Relaxed surfaces of YNb2C3 (P-3m1)

Miller indices refer to the conventional cell with roughly a = 3.3 Å, c = 8.2 Å. A slab's termination, or an adsorbate's site, needn't be the most stable one. Unless it was free, the lattice is the bulk crystal's, which may come from another functional.

A (01-12) slab (15 C, 10 Nb and 5 Y atoms), relaxed in r2SCAN:
30
Lattice="3.2588 0 0 0 9.9334 0 0 0 24.85" pbc="T T F"
C 1.629 1.887 7.674
Y 0 9.887 7.658
C 1.629 4.982 7.849
Nb 0 3.386 7.921
C 1.629 8.04 7.879
Nb 0 6.538 8.055
C 0 3.429 9.967
Y 1.629 1.54 10.102
C 0 6.561 10.106
C 0 9.678 10.137
Nb 1.629 4.983 10.165
Nb 1.629 8.195 10.162
C 1.629 5.038 12.319
Y 0 3.207 12.425
Nb 0 6.612 12.372
C 1.629 8.174 12.425
C 1.629 1.376 12.531
Nb 0 9.736 12.478
Nb 1.629 1.432 14.685
Y 1.629 4.874 14.748
C 0 6.67 14.713
Nb 1.629 8.152 14.688
C 0 9.787 14.744
C 0 2.986 14.883
Nb 0 9.81 16.795
Nb 0 3.029 16.929
C 1.629 1.432 17.001
C 1.629 8.308 16.971
C 1.629 4.527 17.176
Y 0 6.461 17.192

A (01-13) slab (36 C, 24 Nb and 12 Y atoms), relaxed in r2SCAN:
72
Lattice="6.5175 0 0 -1.6294 11.7684 0 0 0 27.0612" pbc="T T F"
Y 4.89 11.32 7.613
C -0.041 9.856 8.208
C 3.304 9.855 8.202
Nb 4.889 8.379 8.648
Nb 1.628 8.54 8.586
C -0.003 6.908 8.704
C 3.264 6.911 8.71
C 0.001 3.867 9.131
C 3.267 3.876 9.138
Nb 1.628 5.415 9.089
Nb 4.883 5.355 9.1
Y 4.875 2.035 9.536
Y 1.643 2.052 9.523
C 0.004 0.231 9.884
C 3.256 0.24 10.096
Nb 0.04 10.566 10.298
Nb 3.218 10.552 10.292
C 1.627 8.943 10.604
C 4.888 8.896 10.633
Nb 0.01 7.381 10.989
Nb 3.254 7.369 10.992
C 1.629 5.831 11.086
C 4.886 5.813 11.104
Y 0 3.994 11.605
Y 3.257 4.001 11.603
C 4.886 2.248 11.984
C 1.632 2.254 11.992
Nb -0.005 0.742 12.277
Nb 3.258 0.769 12.279
C -0.014 10.979 12.547
C 3.274 10.976 12.55
Nb 1.635 9.438 12.81
Nb 4.892 9.424 12.824
C -0.004 7.877 13.071
C 3.261 7.879 13.063
Y 1.627 6.089 13.533
Y 4.891 6.093 13.528
C 0.004 4.305 13.991
C 3.257 4.303 13.998
Nb 1.626 2.758 14.237
Nb 4.882 2.744 14.251
C 0.014 1.203 14.514
C 3.244 1.206 14.511
Nb 0.005 11.44 14.784
Nb 3.26 11.413 14.782
C 1.632 9.934 15.078
C 4.885 9.928 15.069
Y 0 8.188 15.456
Y 3.26 8.181 15.458
C 1.632 6.369 15.957
C 4.888 6.351 15.975
Nb -0.01 4.801 16.072
Nb 3.264 4.813 16.069
C 1.63 3.286 16.428
C 4.89 3.239 16.458
Nb -0.04 1.616 16.763
Nb 3.299 1.63 16.769
C 4.891 0.173 16.966
C 1.625 0.183 17.177
Y 1.642 10.147 17.525
Y 4.874 10.131 17.538
C -0.001 8.315 17.931
C 3.251 8.306 17.923
Nb 1.635 6.827 17.961
Nb 4.89 6.767 17.972
Nb 1.628 3.803 18.414
C 0.003 5.274 18.357
C 3.253 5.271 18.351
Nb 4.889 3.642 18.475
C 0.041 2.326 18.853
C 3.214 2.327 18.859
Y 1.627 0.862 19.448
